Relaxed crystal structures

K2AgP (Cmcm), relaxed in r2SCAN:
{"group": "Cmcm", "cell": {"a": 9.818, "b": 7.716, "c": 5.931}, "sites": [["K", "8g", 0.1703, 0.36, 0.25], ["Ag", "4a", 0, 0, 0], ["P", "4c", 0, 0.7478, 0.25]]}
